Relaxed structures from a DFT study of these cases:
- the reaction O-H* + RuCp2 → O-Ru(C5H5)* + CpH (RuCp2 = bis(cyclopentadienyl)ruthenium) at a full inhibitor layer of acetic acid (bound by AcOH + OH* → C2H3O2* + H2O; 3.4 per nm²), less one molecule per cell, on amorphous SiO2 with 4.1 OH per nm²
- bis(cyclopentadienyl)ruthenium adsorbed on a full inhibitor layer of acetic acid (bound by AcOH + OH* → C2H3O2* + H2O; 3.4 per nm²), less one molecule per cell, on amorphous SiO2 with 4.1 OH per nm²
- the reaction [C2H3O2]* + RuCp2 → C5H5* + [C2H3O2]Ru(C5H5) (RuCp2 = bis(cyclopentadienyl)ruthenium) at a full inhibitor layer of acetic acid (bound by AcOH + OH* → C2H3O2* + H2O; 3.4 per nm²), less one molecule per cell, on amorphous SiO2 with 4.1 OH per nm²
- the reaction [C2H3O2]* + RuCp2 → C5H5* + [C2H3O2]Ru(C5H5) (RuCp2 = bis(cyclopentadienyl)ruthenium) at a full inhibitor layer of acetic acid (bound by AcOH + OH* → C2H3O2* + H2O; 3.4 per nm²) on amorphous SiO2 with 4.1 OH per nm²
- the reaction O-H* + RuCp2 → O-Ru(C5H5)* + CpH (RuCp2 = bis(cyclopentadienyl)ruthenium) at a full inhibitor layer of acetic acid (bound by AcOH + OH* → C2H3O2* + H2O; 3.4 per nm²) on amorphous SiO2 with 4.1 OH per nm²
- bis(cyclopentadienyl)ruthenium adsorbed on a full inhibitor layer of acetic acid (bound by AcOH + OH* → C2H3O2* + H2O; 3.4 per nm²) on amorphous SiO2 with 4.1 OH per nm²

They can include metastable forms and reference structures, such as a clean host or a free molecule. Learned potentials proposed many of the starting structures, and made any amorphous part.

A slab (C8H20O64Si29), relaxed in r2SCAN+rVV10 with the first 34 atoms held:
121
Lattice="12.0481 0 0 -0.1842 12.0409 0 0 0 27.5" pbc="T T F"
H 6.495 8.504 6
H 1.397 2.37 6.221
H 5.891 4.253 6.189
H 11.44 11.547 6.235
O 0.269 11.591 6.618
O 0.771 2.226 6.933
O 8.161 3.645 7.092
H 10.633 4.226 7.212
Si 6.606 3.958 7.436
Si 6.571 8.685 7.449
Si 0.771 0.764 7.654
O 7.192 10.182 7.743
H 2.94 4.14 7.884
Si 9.444 3.98 8.027
O 5.941 2.668 8.148
O 7.549 7.546 8.092
O 5.076 8.57 8.086
O 2.237 0.405 8.21
O 6.488 5.182 8.481
O 9.145 0.083 8.704
O 11.695 0.874 8.784
O 9.067 5.368 8.81
O 3.884 10.753 8.875
O 9.703 2.679 8.951
Si 7.654 6.183 8.968
Si 7.948 10.878 9
Si 3.326 0.06 9.347
Si 10.2 1.178 9.301
Si 4.285 9.267 9.312
O 8.806 9.659 9.647
O 2.968 8.441 9.835
O 6.863 11.426 10.101
O 5.329 9.28 10.562
O 2.308 11.819 10.685
Si 3.005 4.297 9.329
O 2.998 5.89 9.483
O 4.476 1.164 9.666
Si 5.359 2.522 9.661
O 4.376 3.748 9.989
O 1.796 3.566 10.127
O 7.309 6.466 10.52
Si 2.839 7.026 10.592
O 6.553 2.671 10.771
O 10.332 1.082 10.903
Si 9.21 9.487 11.215
O 1.409 6.784 11.317
O 10.695 10.014 11.482
O 11.752 3.25 11.57
O 4.133 7.045 11.589
Si 1.327 3.306 11.66
O 9.013 7.975 11.732
Si 7.105 11.478 11.714
Si 10.494 2.317 11.938
O 9.074 3.163 11.856
Si 4.962 8.416 11.923
O 7.912 0.879 12.028
Si 7.597 2.448 11.985
Si 7.661 7.11 11.953
Si 2.012 0.289 12.136
O 8.199 10.378 12.094
O 1.986 1.919 12.211
O 0.326 11.818 12.343
O 6.405 7.987 12.518
O 1.761 4.567 12.601
Si 1.224 6.097 12.795
Si 11.435 10.599 12.796
O 5.887 11.276 12.763
O 3.987 9.266 12.884
O 7.948 5.973 13.05
O 0.253 9.346 13.328
O 2.752 11.621 13.262
O 10.759 1.789 13.426
O 11.757 6.056 13.403
O 7.072 2.833 13.476
H 9.264 3.887 13.656
O 1.971 7.219 13.716
O 10.398 11.23 13.882
Si 3.353 10.288 13.974
H 5.268 6.317 14.056
H 5.627 4.609 14.198
Si 1.155 8.479 14.361
Si 5.9 11.37 14.409
Si 10.26 0.672 14.495
Si 8.546 5.73 14.531
O 9.213 4.254 14.55
O 8.681 0.991 14.698
C 5.239 5.47 14.743
O 6.12 0.87 14.849
Si 7.357 1.899 14.8
Si 11.301 6.495 14.918
O 9.717 6.8 14.894
O 2.266 9.515 14.899
O 7.158 10.45 14.94
O 4.532 10.744 14.961
H 4.215 5.293 15.061
O 1.594 4.934 15.444
O 0.091 7.81 15.394
O 7.436 5.925 15.701
H 9.428 9.529 15.726
O 11.003 0.796 15.914
C 6.087 5.771 15.933
O 11.518 5.297 16.038
O 7.261 2.82 16.149
C 0.658 4.659 16.159
C 7.62 10.529 16.23
H 10.494 1.352 16.531
H 8.212 8.514 16.477
C 8.667 9.507 16.505
H 0.406 2.651 16.709
O 7.193 11.343 17.005
O 5.688 5.91 17.052
O 9.212 2.447 17.223
C 8.082 2.867 17.236
C 0.658 3.595 17.201
H 9.107 9.683 17.482
H 1.656 3.5 17.62
H 11.961 3.784 17.97
H 7.144 4.53 18.159
C 7.419 3.502 18.405
H 6.487 2.976 18.62
H 8.082 3.475 19.263

A slab (C18H30O64RuSi29), relaxed in r2SCAN+rVV10 with the first 34 atoms held:
142
Lattice="12.0481 0 0 -0.1842 12.0409 0 0 0 27.5" pbc="T T F"
H 6.495 8.504 6
H 1.397 2.37 6.221
H 5.891 4.253 6.189
H 11.44 11.547 6.235
O 0.269 11.591 6.618
O 0.771 2.226 6.933
O 8.161 3.645 7.092
H 10.633 4.226 7.212
Si 6.606 3.958 7.436
Si 6.571 8.685 7.449
Si 0.771 0.764 7.654
O 7.192 10.182 7.743
H 2.94 4.14 7.884
Si 9.444 3.98 8.027
O 5.941 2.668 8.148
O 7.549 7.546 8.092
O 5.076 8.57 8.086
O 2.237 0.405 8.21
O 6.488 5.182 8.481
O 9.145 0.083 8.704
O 11.695 0.874 8.784
O 9.067 5.368 8.81
O 3.884 10.753 8.875
O 9.703 2.679 8.951
Si 7.654 6.183 8.968
Si 7.948 10.878 9
Si 3.326 0.06 9.347
Si 10.2 1.178 9.301
Si 4.285 9.267 9.312
O 8.806 9.659 9.647
O 2.968 8.441 9.835
O 6.863 11.426 10.101
O 5.329 9.28 10.562
O 2.308 11.819 10.685
Si 2.999 4.301 9.331
O 2.981 5.894 9.492
O 4.474 1.167 9.668
Si 5.357 2.525 9.66
O 4.371 3.751 9.99
O 1.789 3.567 10.126
O 7.305 6.472 10.513
Si 2.833 7.03 10.606
O 6.559 2.679 10.758
O 10.346 1.096 10.906
Si 9.224 9.504 11.211
O 1.417 6.769 11.36
O 10.708 10.032 11.485
O 11.765 3.262 11.607
O 4.138 7.043 11.591
Si 1.341 3.309 11.665
O 9.03 7.987 11.709
Si 7.109 11.485 11.713
Si 10.498 2.326 11.95
O 9.082 3.172 11.856
Si 7.68 7.125 11.932
Si 4.972 8.412 11.926
O 7.911 0.89 12.029
Si 7.602 2.462 11.974
Si 2.023 0.285 12.14
O 8.21 10.391 12.089
O 1.996 1.915 12.203
O 0.341 11.814 12.38
O 6.419 7.981 12.512
O 1.827 4.552 12.61
Si 1.275 6.078 12.849
Si 11.433 10.6 12.816
O 5.891 11.277 12.757
O 3.994 9.267 12.879
O 8.008 5.98 13.007
O 2.784 11.635 13.259
O 10.746 1.796 13.445
O 0.237 9.339 13.355
O 7.059 2.864 13.453
O 11.877 5.937 13.573
O 2.01 7.24 13.732
H 9.283 3.898 13.767
H 5.601 5.383 13.779
O 10.377 11.242 13.88
Si 3.375 10.295 13.97
H 3.456 3.31 14.149
Si 1.169 8.486 14.378
Si 5.915 11.367 14.405
Si 10.229 0.676 14.509
Si 8.624 5.834 14.492
O 9.226 4.333 14.628
O 8.662 1.047 14.717
H 4.244 6.125 14.687
O 6.105 0.876 14.828
Si 7.318 1.931 14.779
C 5.236 5.688 14.762
O 9.811 6.883 14.807
H 2.169 2.409 14.941
O 2.273 9.545 14.895
O 7.213 10.49 14.904
O 4.552 10.738 14.963
C 3.107 2.944 15.114
Si 11.374 6.453 15.067
H 5.213 4.785 15.377
C 6.187 6.643 15.388
O 0.155 7.821 15.449
H 3.831 2.257 15.549
H 11.524 3.241 15.504
O 7.447 6.112 15.589
O 2.197 5.117 15.689
O 5.942 7.752 15.768
H 9.493 9.719 15.782
O 10.97 0.756 15.931
C 2.839 4.076 16.044
O 7.157 2.894 16.089
C 7.555 10.487 16.232
C 11.776 3.827 16.374
H 8.346 8.553 16.419
C 11.407 5.275 16.517
C 8.7 9.581 16.516
H 10.538 1.351 16.566
H 3.679 8.305 16.667
H 10.34 5.279 16.811
O 6.958 11.162 17.029
C 7.922 2.977 17.21
O 3.236 4.024 17.247
O 8.979 2.414 17.332
C 0.394 3.409 17.462
H 9.065 9.757 17.524
H 0.753 2.402 17.627
C 3.357 7.838 17.584
Ru 2.261 5.861 17.733
H 7.309 4.889 17.848
C 0.093 5.702 17.779
H 1.284 8.624 17.865
H 5.111 6.579 18.088
C 7.285 3.865 18.227
C 2.085 7.987 18.207
H 11.734 6.53 18.346
C 4.116 6.917 18.334
H 6.237 3.592 18.355
C 0.634 4.529 18.375
H 7.826 3.804 19.166
H 0.77 4.384 19.44
C 2.079 7.171 19.391
C 3.327 6.485 19.464
H 1.27 7.084 20.102
H 3.637 5.809 20.246

A slab (C11H22O62Si29), relaxed in r2SCAN+rVV10 with the first 34 atoms held:
124
Lattice="12.0481 0 0 -0.1842 12.0409 0 0 0 27.5" pbc="T T F"
H 6.495 8.504 6
H 1.397 2.37 6.221
H 5.891 4.253 6.189
H 11.44 11.547 6.235
O 0.269 11.591 6.618
O 0.771 2.226 6.933
O 8.161 3.645 7.092
H 10.633 4.226 7.212
Si 6.606 3.958 7.436
Si 6.571 8.685 7.449
Si 0.771 0.764 7.654
O 7.192 10.182 7.743
H 2.94 4.14 7.884
Si 9.444 3.98 8.027
O 5.941 2.668 8.148
O 7.549 7.546 8.092
O 5.076 8.57 8.086
O 2.237 0.405 8.21
O 6.488 5.182 8.481
O 9.145 0.083 8.704
O 11.695 0.874 8.784
O 9.067 5.368 8.81
O 3.884 10.753 8.875
O 9.703 2.679 8.951
Si 7.654 6.183 8.968
Si 7.948 10.878 9
Si 3.326 0.06 9.347
Si 10.2 1.178 9.301
Si 4.285 9.267 9.312
O 8.806 9.659 9.647
O 2.968 8.441 9.835
O 6.863 11.426 10.101
O 5.329 9.28 10.562
O 2.308 11.819 10.685
Si 3.008 4.3 9.33
O 3.008 5.894 9.475
O 4.475 1.164 9.665
Si 5.36 2.521 9.661
O 4.377 3.747 9.99
O 1.798 3.589 10.144
O 7.312 6.468 10.519
Si 2.843 7.026 10.586
O 6.552 2.667 10.77
O 10.328 1.078 10.903
Si 9.215 9.493 11.213
O 1.401 6.786 11.294
O 10.697 10.027 11.477
O 11.749 3.241 11.569
O 4.131 7.04 11.59
Si 1.321 3.307 11.671
O 9.024 7.979 11.725
Si 7.103 11.474 11.715
Si 10.488 2.31 11.939
O 9.07 3.159 11.854
Si 7.675 7.113 11.948
Si 4.968 8.409 11.924
O 7.91 0.874 12.032
Si 7.593 2.443 11.987
Si 2.013 0.291 12.138
O 8.196 10.374 12.094
O 1.996 1.926 12.216
O 0.32 11.839 12.337
O 6.41 7.973 12.517
O 1.727 4.573 12.631
Si 1.175 6.112 12.764
Si 11.441 10.609 12.791
O 5.882 11.271 12.76
O 3.989 9.256 12.884
O 7.988 5.971 13.031
O 0.283 9.362 13.298
O 2.745 11.609 13.26
O 10.75 1.79 13.429
O 11.724 6.069 13.392
O 7.066 2.83 13.475
H 9.25 3.858 13.638
H 5.725 5.42 13.703
O 1.941 7.187 13.726
O 10.401 11.23 13.88
Si 3.35 10.277 13.973
Si 1.138 8.477 14.357
Si 5.898 11.364 14.407
Si 10.265 0.671 14.505
O 9.202 4.222 14.534
Si 8.553 5.706 14.521
H 4.315 5.988 14.645
O 8.686 0.992 14.713
C 5.208 5.361 14.655
O 6.122 0.864 14.844
Si 7.357 1.896 14.801
H 4.878 4.331 14.811
O 9.72 6.744 14.95
O 2.27 9.492 14.895
O 7.156 10.443 14.933
Si 11.324 6.45 14.966
O 4.528 10.74 14.958
H 1.762 4.494 15.269
O 0.051 7.84 15.37
O 7.395 5.88 15.654
H 9.444 9.546 15.723
C 6.045 5.749 15.836
O 11.041 0.776 15.903
H 11.208 4.211 15.889
O 7.24 2.818 16.147
C 1.23 4.943 16.096
C 11.8 5.092 16.157
C 7.617 10.514 16.225
H 8.231 8.502 16.436
H 10.627 1.392 16.528
C 8.672 9.499 16.492
O 5.596 5.939 16.93
O 7.181 11.319 17.005
O 9.248 2.574 17.148
C 8.098 2.928 17.203
C 1.769 5.461 17.228
H 2.825 5.532 17.452
C 11.556 5.664 17.508
H 9.1 9.66 17.477
H 10.575 5.885 17.905
H 7.068 4.536 18.129
C 0.705 5.906 18.098
C 7.437 3.541 18.386
H 6.564 2.945 18.657
H 0.851 6.364 19.066
H 8.136 3.59 19.214

A molecule (C7H8O2Ru), relaxed in r2SCAN+rVV10:
18
C7H8O2Ru
C -0.722 0.604 -3.506
C -0.398 0.366 -2.07
O -0.874 1.13 -1.168
O 0.337 -0.611 -1.719
H -0.718 1.672 -3.717
H -1.733 0.237 -3.695
H -0.027 0.073 -4.151
Ru 0.098 -0.039 0.326
C 0.64 0.837 2.161
C 1.593 -0.183 1.788
C 0.909 -1.43 1.71
C -0.475 -1.175 1.978
C -0.634 0.221 2.292
H 0.855 1.887 2.284
H 2.64 -0.021 1.585
H 1.34 -2.379 1.43
H -1.268 -1.907 1.944
H -1.562 0.717 2.528
